Relaxed point defects in MgB2O4 (P21)

Each is one defect in a periodic cell, named by the atoms that it adds and removes. Nearby atoms may have rearranged, and its site needn't be the most stable one. Unless it was free, the lattice is the bulk crystal's, which may come from another functional.

N in place of one O atom (B32Mg16NO63, charge +1), loosely relaxed in r2SCAN:
112
Lattice="-6.2591 -8.3842 -0.1632 6.2591 -8.3842 0.1632 -6.2595 0 8.6564" pbc="T T T"
O 1.15 -12.303 0.643
O 1.14 -8.123 0.644
O 1.141 -3.917 0.65
B -1.378 -14.712 0.741
B -1.352 -10.518 0.744
B -1.351 -6.338 0.744
B -1.39 -2.188 0.738
O -1.241 -11.941 1.004
O -1.231 -7.765 1.007
O -1.251 -3.6 1.001
Mg -3.195 -12.338 1.076
O -2.762 -10.175 1.058
Mg -3.155 -8.155 1.139
O -5.149 -7.889 1.145
O 4.953 -7.786 1.147
O -2.747 -6.003 1.087
Mg -3.207 -3.98 1.095
O 3.487 -10.206 1.227
Mg 3.018 -8.156 1.229
O 3.493 -5.979 1.232
B -0.03 -12.538 1.436
B -6.495 -8.45 1.393
B -0.026 -8.365 1.448
B -0.032 -4.184 1.448
O -0.331 -14.016 1.585
O -0.319 -9.84 1.61
O -0.301 -5.662 1.603
O -0.35 -1.499 1.608
N -5.814 -7.731 2.524
B -6.199 -6.231 2.745
O 0.311 -11.93 2.788
B -6.23 -10.495 2.819
O 0.31 -7.752 2.799
O 0.293 -3.577 2.803
B 0.022 -10.458 2.949
B 0.028 -6.269 2.953
Mg -3.072 -1.883 3.144
Mg -3.055 -14.423 3.153
O -3.506 -12.299 3.168
Mg -3.058 -10.277 3.172
O -5.012 -9.904 3.241
O -3.438 -8.145 3.243
Mg -3.06 -6.062 3.19
O -5.002 -5.629 3.204
O -3.497 -3.875 3.18
O 2.756 -8.095 3.349
O 1.236 -9.858 3.388
O 1.238 -5.676 3.397
B -4.91 -12.637 3.499
B -4.853 -8.477 3.508
B -4.899 -4.217 3.488
O -7.41 -10.211 3.603
B 1.344 -8.438 3.648
O -1.12 -14.462 3.733
O -1.145 -10.219 3.76
O -1.144 -6.025 3.756
O -5.11 -12.32 4.897
O -5.113 -8.136 4.889
O -5.106 -3.917 4.892
B -7.61 -10.521 5.009
B -7.584 -6.343 4.981
B -1.36 -10.544 5.149
O 1.145 -8.133 5.065
Mg -9.397 -8.137 5.17
B -1.352 -6.33 5.151
O -7.478 -7.768 5.261
O -1.23 -11.965 5.413
O -1.242 -7.765 5.418
O -1.241 -3.566 5.424
O -2.736 -14.387 5.458
Mg -3.193 -12.345 5.471
O -2.75 -10.205 5.487
Mg -3.192 -8.167 5.478
O -2.748 -5.994 5.477
Mg -3.19 -3.966 5.474
O -2.751 -1.78 5.509
B -6.284 -12.546 5.695
B -6.273 -8.372 5.703
B -6.276 -4.171 5.686
B -0.055 -8.383 5.813
O -6.558 -5.654 5.846
O -6.563 -9.849 5.859
O -0.31 -9.851 6.024
O -0.312 -5.651 6.022
O -5.954 -11.942 7.044
O -5.947 -7.746 7.039
O -5.944 -3.54 7.04
B -6.247 -14.612 7.206
B -6.234 -10.458 7.204
O 0.312 -7.752 7.208
B -6.239 -6.266 7.2
B -6.272 -2.085 7.202
Mg -9.301 -10.3 7.439
B -11.111 -8.463 7.389
Mg -9.319 -6.003 7.405
O -9.822 -8.046 7.49
O -3.51 -12.294 7.564
Mg -3.088 -10.261 7.568
O -5.026 -9.862 7.641
O -3.513 -8.099 7.579
Mg -3.088 -6.067 7.564
O -5.035 -5.661 7.648
O -3.514 -3.898 7.579
O -5.034 -14.051 7.652
O -5.04 -1.43 7.684
B -4.91 -12.615 7.904
B -4.915 -8.434 7.899
B -4.912 -4.239 7.91
O -7.426 -14.429 7.993
O -7.409 -10.206 8.002
O -7.418 -6.029 7.996
O -1.167 -10.234 8.165

N in place of one O atom (B32Mg16NO63, atomic moments summing to 0.7 μB), relaxed in r2SCAN:
112
Lattice="-6.2591 -8.3842 -0.1632 6.2591 -8.3842 0.1632 -6.2595 0 8.6564" pbc="T T T"
O -5.103 -8.126 0.482
O 1.151 -12.31 0.648
B -1.353 -14.723 0.741
B -1.355 -10.524 0.745
O 1.152 -8.126 0.655
B -1.353 -6.338 0.746
O 1.151 -3.933 0.651
B -1.349 -2.155 0.743
O -1.237 -11.948 1.008
O -1.235 -7.765 1.008
O -1.235 -3.583 1.005
Mg -3.19 -12.347 1.073
O -2.755 -10.187 1.071
Mg -3.187 -8.159 1.078
O -2.753 -5.999 1.075
Mg -3.191 -3.962 1.081
O 3.509 -10.194 1.232
Mg 3.069 -8.156 1.232
O 5.015 -7.772 1.15
O 3.505 -5.996 1.229
B -6.29 -8.379 1.277
B -0.028 -12.55 1.444
B -0.025 -4.179 1.448
B -0.025 -8.364 1.451
O -0.319 -14.023 1.601
O -0.314 -9.843 1.609
O -0.309 -5.66 1.607
O -0.305 -1.481 1.601
N -5.913 -7.738 2.617
O 0.308 -11.933 2.792
B -6.23 -10.473 2.793
O 0.304 -7.752 2.798
B -6.231 -6.25 2.786
O 0.301 -3.571 2.798
B 0.021 -10.456 2.953
B 0.02 -6.271 2.955
Mg -3.073 -14.444 3.156
O -3.51 -12.296 3.167
Mg -3.069 -10.264 3.165
O -3.508 -8.107 3.173
Mg -3.074 -6.062 3.17
O -5.02 -5.641 3.224
O -3.503 -3.886 3.171
Mg -3.07 -1.862 3.161
O -5.02 -9.897 3.261
O 2.751 -8.094 3.329
O 1.232 -9.856 3.392
O 1.231 -5.675 3.397
B -4.911 -12.632 3.496
B -4.912 -8.461 3.523
B -4.905 -4.221 3.492
O -7.407 -10.209 3.589
B 1.349 -8.432 3.658
O -1.158 -14.406 3.754
O -1.155 -10.218 3.755
O -1.156 -6.028 3.752
O -5.103 -12.323 4.898
O -5.086 -8.155 4.931
O -5.103 -3.922 4.897
B -7.609 -10.527 4.991
B -7.604 -6.337 4.993
O 1.156 -8.123 5.059
B -1.348 -10.53 5.156
O -7.478 -7.767 5.244
B -1.35 -6.337 5.154
Mg -9.441 -8.151 5.32
O -1.23 -11.959 5.416
O -1.23 -7.765 5.418
O -1.23 -3.571 5.411
O -2.745 -14.387 5.487
Mg -3.186 -12.349 5.49
O -2.746 -10.195 5.489
Mg -3.176 -8.164 5.502
O -2.751 -5.999 5.481
Mg -3.186 -3.959 5.484
O -2.75 -1.803 5.478
B -6.281 -12.556 5.694
B -6.276 -8.37 5.71
B -6.278 -4.171 5.694
O -6.573 -9.85 5.861
B -0.019 -8.364 5.857
O -6.562 -5.657 5.854
O -0.306 -9.848 6.017
O -0.31 -5.655 6.016
O -5.955 -11.944 7.042
O -5.951 -3.56 7.042
O -5.959 -7.753 7.054
B -6.239 -14.651 7.2
B -6.241 -10.462 7.204
O 0.309 -7.751 7.203
B -6.239 -6.268 7.205
B -6.237 -2.077 7.2
Mg -9.333 -10.253 7.407
O -9.766 -8.095 7.409
Mg -9.335 -6.059 7.411
O -5.03 -14.053 7.643
O -3.511 -12.29 7.579
Mg -3.075 -10.259 7.581
O -5.03 -9.862 7.645
O -3.511 -8.097 7.585
Mg -3.075 -6.059 7.576
O -5.029 -5.669 7.645
O -3.51 -3.904 7.579
O -5.026 -1.475 7.637
B -11.166 -8.431 7.733
B -4.913 -12.625 7.905
B -4.913 -8.435 7.91
B -4.911 -4.241 7.906
O -7.416 -14.411 7.995
O -7.417 -10.217 8.001
O -7.417 -6.026 8
O -1.153 -10.225 8.162

N in place of one O atom (B32Mg16NO63, charge -1), loosely relaxed in r2SCAN:
112
Lattice="-6.2591 -8.3842 -0.1632 6.2591 -8.3842 0.1632 -6.2595 0 8.6564" pbc="T T T"
O -5.088 -8.134 0.453
B -1.34 -14.722 0.736
O 1.149 -12.316 0.653
B -1.357 -10.527 0.746
O 1.154 -8.125 0.658
B -1.36 -6.342 0.749
O 1.154 -3.933 0.652
B -1.336 -2.147 0.748
O -1.241 -11.95 1.01
O -1.244 -7.769 1.01
O -1.234 -3.584 1.004
Mg -3.189 -12.342 1.075
O -2.753 -10.19 1.078
Mg -3.225 -8.158 1.139
O 5.031 -7.762 1.113
O -2.756 -6.006 1.089
Mg -3.19 -3.968 1.088
O 3.51 -10.194 1.239
Mg 3.093 -8.149 1.223
O 3.501 -5.995 1.223
B -6.267 -8.327 1.341
B -0.036 -12.567 1.454
B -0.029 -8.362 1.45
B -0.024 -4.177 1.452
O -0.329 -14.022 1.601
O -0.317 -9.842 1.608
O -0.31 -5.663 1.606
O -0.305 -1.484 1.595
N -5.964 -7.752 2.65
O 0.309 -11.93 2.794
B -6.232 -10.453 2.782
O 0.306 -7.751 2.798
B -6.219 -6.319 2.802
O 0.304 -3.574 2.796
B 0.02 -10.459 2.953
B 0.021 -6.268 2.953
Mg -3.053 -14.436 3.151
O -3.51 -12.291 3.161
Mg -3.086 -10.235 3.188
O -3.46 -8.122 3.222
Mg -3.096 -6.082 3.188
O -5.016 -5.634 3.24
O -3.506 -3.876 3.173
Mg -3.066 -1.854 3.163
O -5.025 -9.891 3.255
O 2.752 -8.089 3.321
O 1.232 -9.855 3.389
O 1.235 -5.675 3.394
B -4.91 -12.628 3.491
B -4.971 -8.419 3.482
B -4.912 -4.23 3.498
O -7.418 -10.24 3.585
B 1.354 -8.43 3.654
O -1.162 -14.342 3.777
O -1.155 -10.224 3.757
O -1.156 -6.022 3.75
O -5.107 -12.32 4.895
O -5.091 -8.151 4.938
O -5.11 -3.911 4.904
B -7.611 -10.529 4.984
B -7.609 -6.32 4.984
O 1.154 -8.122 5.054
B -1.352 -10.533 5.159
O -7.486 -7.751 5.249
B -1.35 -6.333 5.152
Mg -9.438 -8.148 5.31
O -1.234 -11.957 5.43
Mg -3.188 -8.17 5.446
O -1.232 -7.761 5.413
O -1.236 -3.574 5.422
O -2.757 -14.382 5.504
Mg -3.187 -12.353 5.484
O -2.749 -10.198 5.496
O -2.747 -5.993 5.484
Mg -3.191 -3.955 5.471
O -2.754 -1.807 5.48
B -6.283 -12.554 5.694
B -6.276 -8.354 5.693
B -6.28 -4.17 5.702
O -6.582 -9.846 5.856
B -0.022 -8.359 5.857
O -6.564 -5.647 5.868
O -0.312 -9.845 6.013
O -0.302 -5.654 6.005
O -5.95 -11.941 7.042
O -5.964 -7.749 7.061
O -5.952 -3.562 7.051
B -6.237 -14.648 7.195
B -6.243 -10.456 7.196
O 0.305 -7.747 7.195
B -6.241 -6.267 7.208
B -6.235 -2.075 7.198
Mg -9.331 -10.233 7.411
O -9.765 -8.1 7.372
Mg -9.337 -6.078 7.416
O -5.026 -14.049 7.638
O -3.511 -12.284 7.578
Mg -3.072 -10.247 7.585
O -5.033 -9.858 7.642
O -3.513 -8.093 7.577
Mg -3.07 -6.062 7.576
O -5.027 -5.668 7.648
O -3.509 -3.897 7.572
O -5.022 -1.482 7.621
B -11.163 -8.435 7.733
B -4.909 -12.623 7.91
B -4.913 -8.429 7.908
B -4.906 -4.239 7.907
O -7.41 -14.39 7.983
O -7.416 -10.217 8
O -7.42 -6.023 8.006
O -1.151 -10.227 8.158

N in place of one O atom (B32Mg16NO63, charge +3), loosely relaxed in r2SCAN:
112
Lattice="-6.2591 -8.3842 -0.1632 6.2591 -8.3842 0.1632 -6.2595 0 8.6564" pbc="T T T"
O 1.133 -12.243 0.636
O -5.143 -8.162 0.559
O 1.13 -3.943 0.646
B -1.413 -2.248 0.628
O 1.158 -8.111 0.659
B -1.341 -6.347 0.728
B -1.339 -14.742 0.825
B -1.366 -10.486 0.752
O -1.275 -3.662 0.92
O -1.246 -11.914 1.033
Mg -3.137 -8.111 1.003
O -1.22 -7.761 0.997
Mg -3.214 -3.976 0.951
Mg -3.204 -12.33 1.099
O -2.763 -10.135 1.109
O -2.756 -6.003 1.056
O 3.48 -10.236 1.164
Mg 3.068 -8.161 1.207
O -1.185 -16.146 1.319
B -6.304 -8.564 1.272
O 3.538 -6.014 1.29
B -0.017 -12.475 1.41
B -0.055 -4.24 1.389
B -0.011 -8.34 1.45
O -0.388 -1.621 1.506
O -0.279 -13.957 1.637
O -0.308 -9.822 1.612
O -0.312 -5.685 1.601
B -6.463 -10.651 2.664
N -5.511 -8.621 2.733
O 0.306 -11.924 2.83
O 0.311 -7.746 2.814
B -6.351 -5.97 2.813
O 0.216 -3.621 2.776
B -0.02 -10.375 2.951
B 0.038 -6.272 2.966
O -5.229 -9.814 3.09
Mg -2.944 -5.92 3.117
O -3.564 -3.901 3.064
Mg -3.085 -1.785 3.079
Mg -3.116 -14.491 3.163
O -3.58 -12.177 3.156
Mg -3.028 -10.18 3.216
O -5.079 -6.306 3.2
O 2.754 -8.113 3.312
O -3.359 -7.976 3.266
O 1.219 -9.866 3.419
O 1.25 -5.654 3.384
B -4.931 -12.624 3.503
B -4.852 -3.819 3.527
O -7.477 -10.255 3.552
B -4.722 -7.667 3.632
O -1.183 -14.361 3.748
B 1.359 -8.418 3.672
O -1.157 -10.175 3.758
O -1.109 -5.987 3.787
O -5.133 -12.299 4.891
O -5.062 -3.995 4.858
B -7.64 -10.533 5.005
O -5.032 -8.052 4.963
B -7.618 -6.321 5.032
O 1.185 -8.106 5.071
B -1.338 -10.513 5.157
O -7.452 -7.748 5.194
B -1.328 -6.327 5.181
O -1.209 -11.951 5.383
Mg -9.431 -8.162 5.356
O -1.194 -7.752 5.435
O -1.245 -3.566 5.417
O -2.744 -14.386 5.494
Mg -3.197 -12.33 5.488
O -2.744 -10.186 5.476
O -2.733 -5.994 5.502
O -2.762 -1.803 5.5
Mg -3.108 -8.158 5.584
Mg -3.157 -3.998 5.624
B -6.295 -12.548 5.715
B -6.268 -8.34 5.715
B -6.293 -4.176 5.701
O -6.565 -9.823 5.822
O -6.56 -5.646 5.844
B 0.009 -8.358 5.859
O -0.275 -9.845 5.995
O -0.322 -5.638 6.079
O -5.97 -11.927 7.044
O -5.912 -3.556 7.004
O -5.966 -7.743 7.058
B -6.23 -14.665 7.246
B -6.251 -10.439 7.201
O 0.339 -7.758 7.229
B -6.232 -6.264 7.214
B -6.232 -2.084 7.168
Mg -9.333 -10.254 7.44
Mg -9.342 -6.036 7.413
O -9.773 -8.094 7.48
O -3.527 -12.284 7.571
Mg -3.113 -10.255 7.555
O -5.043 -9.848 7.636
O -3.499 -8.097 7.618
Mg -3.06 -6.073 7.621
O -5.016 -5.67 7.634
O -3.488 -3.907 7.634
O -5.044 -14.042 7.697
B -11.164 -8.459 7.735
O -5.035 -1.487 7.667
B -4.933 -12.604 7.893
B -4.915 -8.431 7.922
B -4.897 -4.252 7.911
O -7.426 -10.193 8.002
O -7.415 -6.019 7.988
O -7.403 -14.534 8.081
O -1.183 -10.261 8.087

N in place of one O atom (B32Mg16NO63, charge +2, atomic moments summing to 0.8 μB), loosely relaxed in r2SCAN:
112
Lattice="-6.2591 -8.3842 -0.1632 6.2591 -8.3842 0.1632 -6.2595 0 8.6564" pbc="T T T"
O -5.123 -8.16 0.514
O 1.14 -12.249 0.638
O 1.133 -3.949 0.648
B -1.393 -2.234 0.641
B -1.369 -10.491 0.744
O 1.159 -8.114 0.668
B -1.348 -6.347 0.732
B -1.331 -14.758 0.817
O -1.267 -3.654 0.931
O -1.242 -11.919 1.027
Mg -3.168 -8.121 1.043
O -1.229 -7.764 0.997
Mg -3.202 -3.975 0.955
Mg -3.201 -12.325 1.095
O -2.761 -10.146 1.099
O -2.757 -6.004 1.069
O 3.484 -10.231 1.164
Mg 3.088 -8.161 1.204
O -1.166 -16.146 1.291
B -6.25 -8.554 1.304
O 3.542 -6.019 1.286
B -0.015 -12.48 1.409
B -0.051 -4.232 1.406
B -0.018 -8.34 1.452
O -0.374 -1.617 1.507
O -0.277 -13.956 1.637
O -0.314 -9.824 1.608
O -0.313 -5.686 1.603
B -6.4 -10.615 2.693
O 0.301 -11.922 2.831
N -5.585 -8.573 2.757
O 0.302 -7.748 2.815
B -6.348 -5.975 2.815
O 0.239 -3.621 2.781
B -0.035 -10.374 2.951
B 0.03 -6.27 2.968
O -5.206 -9.833 3.088
Mg -2.973 -5.939 3.14
O -3.569 -3.898 3.061
Mg -3.079 -1.787 3.073
Mg -3.116 -14.488 3.161
O -3.558 -12.217 3.156
Mg -3.109 -10.163 3.215
O -5.08 -6.282 3.216
O 2.749 -8.118 3.303
O -3.378 -7.968 3.288
O 1.209 -9.866 3.419
O 1.248 -5.667 3.384
B -4.924 -12.632 3.499
O -7.486 -10.276 3.543
B -4.854 -3.821 3.527
B -4.759 -7.688 3.64
O -1.185 -14.373 3.747
O -1.186 -10.181 3.745
B 1.355 -8.418 3.669
O -1.118 -5.981 3.784
O -5.127 -12.31 4.891
O -5.065 -3.988 4.859
B -7.629 -10.534 4.987
O -5.028 -8.031 5.001
B -7.62 -6.328 5.031
B -1.349 -10.513 5.148
O 1.183 -8.107 5.064
O -7.457 -7.749 5.206
B -1.329 -6.32 5.179
O -1.211 -11.953 5.379
Mg -9.431 -8.172 5.353
O -1.2 -7.747 5.426
O -1.238 -3.567 5.422
O -2.748 -14.388 5.493
Mg -3.195 -12.333 5.472
O -2.748 -10.191 5.485
Mg -3.117 -8.152 5.55
O -2.728 -5.982 5.513
O -2.755 -1.809 5.504
Mg -3.153 -3.984 5.615
B -6.289 -12.549 5.712
B -6.259 -8.336 5.717
B -6.296 -4.177 5.703
O -6.558 -9.827 5.823
O -6.567 -5.646 5.847
B 0.004 -8.351 5.856
O -0.285 -9.844 5.986
O -0.316 -5.64 6.071
O -5.958 -11.929 7.044
O -5.915 -3.56 7.005
O -5.978 -7.747 7.08
B -6.225 -14.666 7.237
B -6.245 -10.439 7.195
O 0.333 -7.754 7.21
B -6.233 -6.267 7.22
B -6.228 -2.079 7.165
Mg -9.336 -10.241 7.447
O -9.772 -8.097 7.442
Mg -9.342 -6.056 7.414
O -3.517 -12.285 7.568
Mg -3.104 -10.251 7.558
O -5.038 -9.846 7.64
O -3.498 -8.095 7.616
Mg -3.056 -6.074 7.622
O -5.016 -5.67 7.636
O -3.488 -3.909 7.623
O -5.031 -1.483 7.646
O -5.036 -14.041 7.69
B -11.172 -8.446 7.745
B -4.922 -12.605 7.892
B -4.915 -8.428 7.926
B -4.896 -4.251 7.914
O -7.423 -10.2 7.996
O -7.416 -6.011 7.993
O -7.394 -14.518 8.074
O -1.176 -10.263 8.088
